Relaxed structures: amorphous Hf72Sr28 oxide

A learned potential made each cell by melting and quenching, and DFT then relaxed it at 0 K.

A cell of the glass, with its volume free (Hf26O62Sr10), relaxed in r2SCAN+rVV10:
98
Lattice="11.0265 0 0 0 11.0265 0 0 0 11.0265" pbc="T T T"
O 2.189 4.222 0.155
O 9.119 9.611 0.268
Hf 5.342 0.954 0.546
O 0.336 7.045 0.536
O 3.18 6.584 0.562
O 4.829 9.877 0.73
O 7.226 1.601 0.816
Hf 4.221 4.07 0.773
Hf 8.955 0.553 0.882
Sr 1.685 1.17 0.949
Hf 10.961 9.046 0.885
O 6.112 4.807 1.341
O 7.537 7.118 1.414
Hf 3.556 8.496 1.41
O 3.859 2.257 1.522
Hf 1.52 5.698 1.628
O 9.578 2.482 1.742
O 1.771 9.431 1.684
O 10.725 11.012 1.793
O 1.148 3.593 2.278
O 5.003 7.359 2.499
O 5.496 0.524 2.641
O 3.408 4.868 2.562
O 8.186 10.939 2.74
Hf 7.089 5.829 2.914
O 2.284 7.134 2.933
O 10.561 8.65 2.938
O 10.967 5.62 2.991
Sr 7.273 2.187 3.226
Hf 10.39 3.493 3.23
O 8.547 4.544 3.246
Sr 6.517 9.228 3.288
O 3.491 9.669 3.38
O 2.179 1.393 3.656
Hf 9.879 10.633 3.708
Hf 2.605 3.415 3.81
Hf 4.047 0.547 3.944
Hf 1.576 8.872 3.866
Hf 4.03 6.561 4.125
O 7.955 7.221 4.121
Hf 9.914 6.813 4.208
O 10.025 1.619 4.258
O 4.454 2.564 4.307
O 5.77 5.247 4.337
O 0.712 10.527 4.689
O 0.824 3.396 4.881
O 3.278 4.904 5.191
O 5.361 7.762 5.223
O 0.177 7.949 5.272
O 2.826 7.964 5.282
O 8.96 9.764 5.262
Hf 0.776 1.394 5.531
O 5.032 10.731 5.474
O 7.08 2.845 5.568
Hf 5.352 3.731 5.693
O 9.844 5.656 5.775
O 2.547 1.527 6.356
Hf 4.379 9.035 6.398
Sr 1.457 6.175 6.473
Sr 7.154 6.819 6.485
Hf 10.135 9.129 6.801
Sr 9.088 3.673 6.922
O 10.598 1.865 7.089
Sr 6.983 0.678 7.199
O 5.682 5.001 7.239
O 0.729 10.496 7.349
O 5.053 2.204 7.389
O 8.925 7.855 7.656
O 5.864 9.219 7.752
O 3.379 7.859 7.892
O 3.433 10.382 7.904
O 0.515 7.97 7.961
O 9.17 10.55 8.023
Hf 3.258 1.492 8.204
O 7.428 2.975 8.58
O 3.29 3.506 8.56
Hf 1.769 9.286 8.633
Hf 10.688 0.681 8.721
Hf 5.597 3.644 8.746
O 1.869 5.801 8.916
O 10.557 4.182 9.116
O 1.433 1.778 9.245
Hf 1.477 3.866 9.391
Sr 10.237 6.519 9.354
Sr 7.823 9.053 9.4
Hf 4.746 9.792 9.537
Hf 3.516 6.741 9.575
O 7.862 5.851 9.796
O 6.321 10.954 9.851
O 4.865 5.245 10.026
O 3.784 0.591 10.081
O 5.453 7.837 10.056
O 0.565 10.101 10.074
O 9.693 1.398 10.247
O 2.964 8.698 10.275
O 5.294 2.807 10.565
Sr 8.551 3.499 10.645
Hf 6.46 6.365 10.979

A cell of the glass, with its volume free (Hf26O62Sr10), relaxed in r2SCAN+rVV10:
98
Lattice="11.1055 0 0 0 11.1055 0 0 0 11.1055" pbc="T T T"
O 8.634 5.728 0.037
Hf 1.426 10.073 0.13
O 10.433 10.128 0.093
O 5.956 6.297 0.522
O 6.555 2.946 0.621
O 3.043 8.906 0.808
Hf 8.418 3.721 1.03
O 1.231 0.993 1.104
Sr 5.592 9.092 1.11
O 5.277 0.516 1.186
Sr 9.746 7.759 1.254
O 2.662 3.043 1.386
O 10.42 4.458 1.506
Hf 2.873 5.168 1.827
Hf 7.224 0.911 1.951
O 8.875 1.995 1.954
Hf 4.633 2.268 1.958
O 0.829 9.262 2.009
O 4.804 4.328 2.059
O 1.253 6.325 2.299
Sr 10.278 10.975 2.393
O 7.742 4.853 2.514
O 3.964 6.759 2.556
Hf 6.091 5.942 2.714
Hf 2.364 8.208 2.667
Hf 1.511 2.023 2.887
O 7.768 10.475 2.994
O 6.185 2.076 3.208
O 6.65 7.863 3.152
O 2.018 4.098 3.445
Hf 0.082 4.761 3.357
O 9.739 8.613 3.432
O 3.449 1.621 3.466
O 3.45 9.636 3.639
O 10.932 2.764 3.712
O 1.102 0.378 4.011
Hf 8.068 8.858 4.279
O 5.93 5.407 4.552
Sr 7.702 3.571 4.695
O 2.09 7.62 4.712
O 9.964 5.243 4.779
Hf 3.144 0.121 4.898
Sr 4.724 7.937 4.934
Sr 3.754 3.878 5.236
Sr 0.278 9.132 5.191
O 8.512 7.337 5.699
O 9.088 9.954 5.762
O 4.973 11.088 5.755
Sr 10.621 1.227 5.912
O 2.778 1.836 6.103
O 5.736 3.046 6.27
O 1.518 4.893 6.265
O 4.018 5.983 6.341
O 8.185 1.67 6.414
O 6.447 8.731 6.386
O 1.888 10.627 6.515
Hf 9.605 5.898 6.648
Hf 2.306 6.797 6.584
Hf 6.232 1.317 6.828
O 0.092 7.389 6.832
O 8.408 4.351 7.038
Sr 6.234 5.62 7.073
Hf 8.33 8.806 7.26
O 3.605 8.479 7.36
O 10.775 2.921 7.557
Hf 2.735 0.819 7.825
Hf 5.278 9.366 8.01
Hf 1.137 4.157 8.052
O 4.684 0.538 8.213
O 8.358 6.923 8.224
Hf 8.776 2.618 8.307
O 7.301 10.173 8.387
O 10.573 5.432 8.522
O 1.872 6.282 8.539
O 2.508 2.72 8.598
O 9.864 9.091 8.622
O 6.82 1.9 8.763
O 9.522 0.852 8.868
Hf 0.199 7.631 8.895
O 5.744 7.654 8.949
O 6.302 4.97 9.376
O 1.486 8.919 9.606
O 2.111 0.432 9.819
Sr 3.465 7.447 9.917
Hf 8.896 10.407 9.903
Hf 7.287 6.826 10.022
O 5.06 10.023 10.02
Hf 5.694 0.811 10.142
O 9.118 3.416 10.188
O 0.925 3.779 10.245
Hf 10.474 5 10.532
Hf 2.193 2.287 10.643
O 4.311 2.383 10.71
O 0.03 6.861 10.722
O 7.921 8.548 10.837
Hf 5.279 4.426 10.888
O 3.406 5.201 10.987
O 7.489 0.274 11.083

A cell of the glass, with its volume free (Hf26O62Sr10), relaxed in r2SCAN+rVV10:
98
Lattice="11.1274 0 0 0 11.1274 0 0 0 11.1274" pbc="T T T"
Hf 7.318 0.885 0.093
O 3.125 6.69 0.068
Hf 10.264 8.712 0.242
O 0.827 4.357 0.268
O 5.303 1.168 0.59
Hf 7.189 8.168 0.614
O 3.003 2.843 0.698
O 8.825 10.01 0.694
Hf 2.842 4.852 0.93
O 6.081 6.556 0.919
O 1.748 0.805 1.155
O 10.591 1.729 1.208
O 6.429 10.089 1.151
O 3.576 9.933 1.26
O 8.996 4.329 1.45
O 10.414 7.236 1.467
O 0.604 9.665 1.454
Hf 10.811 5.289 1.719
O 7.961 1.179 2.08
O 4.19 5.028 2.332
O 1.569 5.791 2.352
Sr 3.914 7.683 2.356
Hf 0.247 0.338 2.511
Sr 3.867 1.05 2.617
Hf 9.394 2.695 2.621
O 7.507 8.24 2.636
Hf 8.005 10.306 2.662
Sr 6.806 4.974 2.781
O 11.064 3.792 3.049
O 9.895 10.124 3.272
Sr 0.394 8.207 3.542
O 1.702 0.453 3.897
O 10.394 6.122 3.901
O 10.383 1.444 4.077
O 8.301 3.438 4.148
O 5.378 3.52 4.308
Hf 3.924 4.906 4.347
O 5.262 6.496 4.265
O 2.318 3.496 4.384
O 4.703 9.147 4.363
Hf 0.871 5.007 4.524
Hf 6.533 8.045 4.511
O 7.249 10.086 4.511
O 2.449 6.365 4.644
O 4.944 0.998 4.956
O 7.836 6.613 4.99
Hf 1.253 1.865 5.285
Sr 9.371 10.633 5.736
O 11.099 3.361 5.812
O 10.531 8.445 5.832
Hf 9.645 6.545 5.86
Hf 5.372 10.443 5.85
Hf 8.995 3.146 5.952
Hf 4.926 2.659 6.121
O 0.371 5.84 6.296
Sr 3.574 7.757 6.328
O 4.222 4.573 6.382
O 2.894 2.108 6.507
O 6.097 8.343 6.48
O 6.916 2.919 6.769
Sr 6.453 5.575 6.816
O 8.908 4.834 6.882
O 0.802 0.82 7.047
O 6.942 10.985 7.041
O 3.811 10.511 7.106
O 9.097 1.539 7.159
O 9.211 7.281 7.734
O 1.782 8.4 7.656
Hf 10.955 8.333 7.908
Sr 1.423 4.346 7.957
Hf 2.753 0.81 8.077
O 4.931 1.844 8.172
O 9.965 10.058 8.208
Hf 7.102 1.432 8.267
Sr 7.458 8.911 8.431
Hf 10.436 0.968 8.636
O 3.852 6.621 8.566
O 6.774 5.919 9.108
O 0.486 6.522 9.108
O 2.554 2.625 9.285
O 10.951 2.815 9.314
Sr 9.171 5.419 9.385
Hf 2.267 7.487 9.443
O 0.989 0.468 9.749
O 8.7 1.041 9.691
O 6.456 10.955 9.671
O 3.556 0.458 10.023
O 3.233 9.176 9.962
O 6.65 2.501 10.07
Hf 5.181 6.279 10.126
O 0.628 8.908 10.063
Hf 4.501 2.432 10.253
O 5.78 8.395 10.275
O 8.703 7.697 10.511
O 4.462 4.457 10.568
Hf 4.873 10.206 10.806
Hf 1.146 2.339 10.923
Hf 1.945 10.296 11.083

A cell of the glass, with its volume free (Hf26O62Sr10), relaxed in r2SCAN+rVV10:
98
Lattice="11.1847 0 0 0 11.1847 0 0 0 11.1847" pbc="T T T"
Hf 11.056 4.081 0.105
Sr 2.996 1.717 0.432
Hf 5.105 5.472 0.447
O 10.526 1.125 0.887
Sr 10.266 7.494 0.952
O 6.635 10.971 0.963
O 0.877 5.685 1.061
O 1.386 3.237 1.215
O 3.357 6.415 1.181
Sr 7.044 8.559 1.162
Hf 8.545 0.376 1.48
Hf 8.303 4.365 1.489
O 4.036 3.943 1.611
Sr 2.295 9.665 1.616
O 9.234 9.737 1.942
O 10.176 3.709 2.042
O 4.727 1.509 2.19
O 4.608 9.419 2.182
O 1.672 0.656 2.323
O 7.578 2.511 2.254
Hf 2.321 4.82 2.284
O 6.235 5.298 2.267
Hf 0.3 1.954 2.543
O 8.847 5.982 2.604
Hf 5.58 11.02 2.794
Hf 5.459 3.241 2.927
O 0.263 8.565 2.851
O 7.532 0.069 3.364
O 9.926 0.897 3.433
Sr 4.482 7.384 3.531
O 2.031 6.357 3.566
O 6.853 8.014 3.583
O 1.425 3.496 3.816
Hf 10.183 9.958 3.755
Sr 10.766 5.235 4.027
Hf 7.371 6.204 4.025
Hf 8.116 1.993 4.347
O 7.04 4.053 4.268
O 4.137 3.97 4.366
Hf 1.398 8.112 4.498
O 5.878 1.887 4.593
O 5.064 10.487 4.75
O 0.698 10.019 4.871
O 9.537 3.341 4.96
O 9.426 8.818 5.182
O 5.756 6.105 5.296
O 3.185 8.192 5.384
O 2.788 1.141 5.509
Hf 2.441 3.062 5.596
O 8.723 6.146 5.579
O 0.32 7.074 5.624
O 8.434 0.619 5.747
Sr 7.102 9.511 5.736
Hf 4.754 0.834 5.906
Hf 5.665 4.193 5.878
O 7.331 3.051 6.547
O 0.743 2.586 6.59
Hf 8.958 4.357 6.633
O 4.318 2.804 6.691
Hf 9.931 7.548 6.739
Sr 0.673 0.179 6.782
O 10.646 5.336 7.188
Hf 3.597 8.415 7.298
O 6.101 0.355 7.355
O 2.381 4.31 7.425
Hf 7.876 1.338 7.532
O 5.435 8.704 7.563
O 8.441 8.624 7.702
O 2.654 10.084 7.735
O 5.501 4.867 7.818
Hf 0.491 3.901 8.11
O 9.448 0.276 8.237
O 9.539 2.996 8.167
O 11.031 8.589 8.157
O 8.126 5.283 8.258
Hf 4.013 3.816 8.566
Sr 6.783 7.151 8.817
O 2.765 7.631 8.979
Hf 9.495 9.531 9.194
O 7.14 2.109 9.26
Hf 1.773 9.529 9.539
O 4.142 2.178 9.568
Hf 8.008 3.847 9.634
O 0.8 5.224 9.741
O 0.192 10.741 9.704
O 0.511 2.66 9.794
Sr 5.521 0.238 9.859
Hf 10.173 1.223 10.036
O 3.707 5.1 10.121
O 8.709 8.279 10.449
Hf 2.156 6.456 10.611
O 3.026 10.523 10.636
O 8.756 11.052 10.63
O 9.226 2.873 10.913
O 5.775 7.132 10.975
O 1.228 8.224 11.023
O 6.733 4.3 11.112
O 9.309 5.26 11.119

A cell of the glass, with its volume free (Hf26O62Sr10), relaxed in r2SCAN+rVV10:
98
Lattice="11.0865 0 0 0 11.0865 0 0 0 11.0865" pbc="T T T"
Hf 10.529 3.835 0.054
O 3.736 3.959 0.051
O 4.546 9.448 0.132
O 6.266 2.642 0.214
O 7.334 6.177 0.391
O 8.035 11.085 0.436
Hf 1.238 0.167 0.553
O 0.96 2.43 0.622
Hf 0.314 7.318 0.848
Hf 6.045 8.173 0.848
O 0.331 9.495 1.049
O 1.037 5.185 1.074
Hf 9.373 9.916 1.311
Sr 4.996 0.736 1.362
Hf 2.301 3.663 1.364
Sr 5.685 4.705 1.384
O 2.241 7.666 1.505
O 10.511 0.606 1.649
O 7.916 8.501 1.718
O 9.632 3.621 1.769
O 2.524 0.394 2.111
Sr 8.582 6.007 2.411
O 5.695 9.808 2.371
O 3.797 2.852 2.621
O 5.787 7.219 2.623
O 10.628 7.379 2.771
Hf 10.431 2.163 2.906
O 1.246 3.265 3.146
Sr 3.392 9.184 3.226
O 7.07 4.429 3.466
Hf 7.097 9.063 3.544
O 9.089 9.822 3.475
Hf 2.536 1.713 3.772
O 8.806 1.723 3.918
Sr 0.865 5.711 4.168
O 1.335 9.284 4.413
O 0.582 1.238 4.493
O 10.22 3.867 4.477
Hf 10.549 8.797 4.483
Sr 5.583 6.053 4.726
Hf 8.172 3.473 4.768
O 3.159 0.183 4.939
O 7.415 7.653 4.956
O 6.627 10.372 5.053
O 3.081 6.101 5.405
O 4.428 8.564 5.386
O 2.628 2.799 5.53
O 10.249 7.122 5.523
Hf 0.332 2.875 5.827
Sr 8.57 0.341 6.02
O 7.039 2.507 6.054
O 7.952 5.083 6.1
O 10.617 10.06 6.106
Hf 1.539 10.605 6.07
Sr 4.88 1.338 6.398
O 5.114 4.259 6.367
O 1.044 4.588 6.51
Hf 6.147 9.063 6.513
Hf 3.147 4.457 6.686
Hf 8.618 6.968 6.713
O 9.653 2.717 6.842
Hf 3.361 7.625 6.835
O 5.488 7.144 7.136
O 1.822 8.868 7.079
O 0.677 1.32 7.21
O 8.006 8.805 7.208
Hf 6.722 4.115 7.509
O 5.371 10.4 7.685
O 2.852 0.184 7.854
O 3.096 5.962 8.066
O 3.402 2.982 8.223
O 9.822 7.081 8.347
O 7.473 5.968 8.45
O 8.665 0.539 8.631
Hf 10.107 1.864 8.609
O 6.472 2.433 8.576
Sr 0.663 5.705 8.603
Sr 11.006 9.275 8.827
Hf 1.966 1.714 8.855
O 3.975 8.321 8.851
O 5.431 4.663 9.115
Hf 5.475 6.682 9.121
O 0.472 3.318 9.246
Hf 4.135 10.425 9.323
O 0.333 0.635 9.744
Hf 4.809 2.833 9.855
O 6.758 8.107 9.92
O 5.543 0.602 10.003
Hf 8.504 6.956 10.017
Hf 7.464 1.306 10.135
O 9.07 2.767 10.127
O 1.214 7.451 10.098
O 2.25 9.941 10.336
O 3.18 1.29 10.39
Hf 3.005 8.055 10.787
O 10.046 5.778 10.866
O 9.654 8.413 10.895
O 4.643 6.803 11.034

A cell of the glass, with its volume free (Hf26O63Sr11), relaxed in r2SCAN+rVV10:
100
Lattice="11.2382 0 0 0 11.2382 0 0 0 11.2382" pbc="T T T"
Sr 10.9 9.489 0.033
O 1.14 4.665 0.066
O 6.531 0.049 0.271
Hf 7.594 7.12 0.44
O 7.83 9.101 0.408
O 5.946 2.805 0.614
Sr 2.692 8.248 1.092
Hf 8.495 0.151 1.197
Hf 5.906 9.573 1.205
O 1.694 1.988 1.347
Hf 5.803 4.559 1.568
Sr 10.18 5.335 1.595
O 7.863 4.447 1.727
Hf 1.989 4.107 1.767
O 5.939 7.589 1.76
O 9.465 1.803 1.863
O 3.894 3.905 1.852
O 9.826 10.253 2.098
Sr 4.562 1.512 2.194
O 4.189 10.042 2.216
O 8.525 7.25 2.33
O 0.329 8.204 2.291
O 1.987 6.067 2.371
O 7.146 0.904 2.583
Hf 8.034 2.771 2.93
O 7.061 9.544 3.022
Sr 0.206 0.973 3.27
O 6.07 3.085 3.434
O 0.859 3.583 3.387
O 5.734 5.61 3.407
Hf 9.854 8.633 3.423
Hf 6.748 7.412 3.649
Hf 1.199 7.075 3.926
O 10.512 6.378 4.006
Hf 4.101 9.889 4.164
Hf 7.353 11.048 4.329
O 8.449 4.193 4.406
O 2.36 10.878 4.498
O 5.316 0.177 4.631
O 2.737 8.326 4.563
O 9.33 10.349 4.596
O 8.395 1.611 4.73
O 8.488 7.856 4.847
O 5.397 8.404 4.819
Hf 6.236 4.298 5.045
O 0.11 8.694 4.951
Hf 0.962 3.903 5.349
O 1.827 5.7 5.295
Hf 9.066 5.901 5.402
O 6.9 6.128 5.497
O 11.195 1.987 5.564
O 10.419 4.478 6.031
Hf 1.572 9.713 5.978
O 4.586 4.105 6.115
Sr 3.933 6.755 6.133
Hf 9.311 2.694 6.226
O 7.32 10.529 6.32
O 2.21 2.881 6.58
O 7.388 3.401 6.647
Hf 9.374 10.418 6.615
O 0.087 10.845 6.721
Sr 5.836 1.284 6.873
Sr 6.964 8.104 6.881
O 2.109 8.214 7.274
O 2.513 11.189 7.269
O 8.76 6.239 7.374
O 9.079 0.989 7.477
Hf 1.056 1.337 7.471
Hf 3.568 3.838 7.919
O 10.702 2.851 8.011
O 9.065 8.984 7.954
O 4.933 8.236 8.063
O 2.081 5.145 8.322
O 4.749 5.492 8.442
Hf 1.486 7.052 8.74
O 5.573 0.099 8.837
O 5.04 2.813 8.755
O 10.989 5.793 8.811
Sr 7.03 4.448 8.865
Hf 9.497 7.175 8.976
Sr 3.579 10.03 9.115
O 2.087 2.622 9.173
O 11.235 8.222 9.346
O 0.366 0.766 9.382
Sr 7.332 9.987 9.449
Hf 9.606 1.702 9.471
Hf 0.509 4.054 9.472
O 7.268 7.349 9.512
O 7.644 2.151 9.574
Hf 4.997 7.083 9.637
O 2.945 7.344 10.056
Hf 5.729 1.575 10.231
O 10.226 3.254 10.524
O 9.269 0.043 10.599
Hf 1.913 1.099 10.835
O 5.021 8.824 10.841
O 3.865 1.03 10.883
O 9.382 6.606 10.94
O 5.987 5.764 11.141
O 1.853 10.388 11.211
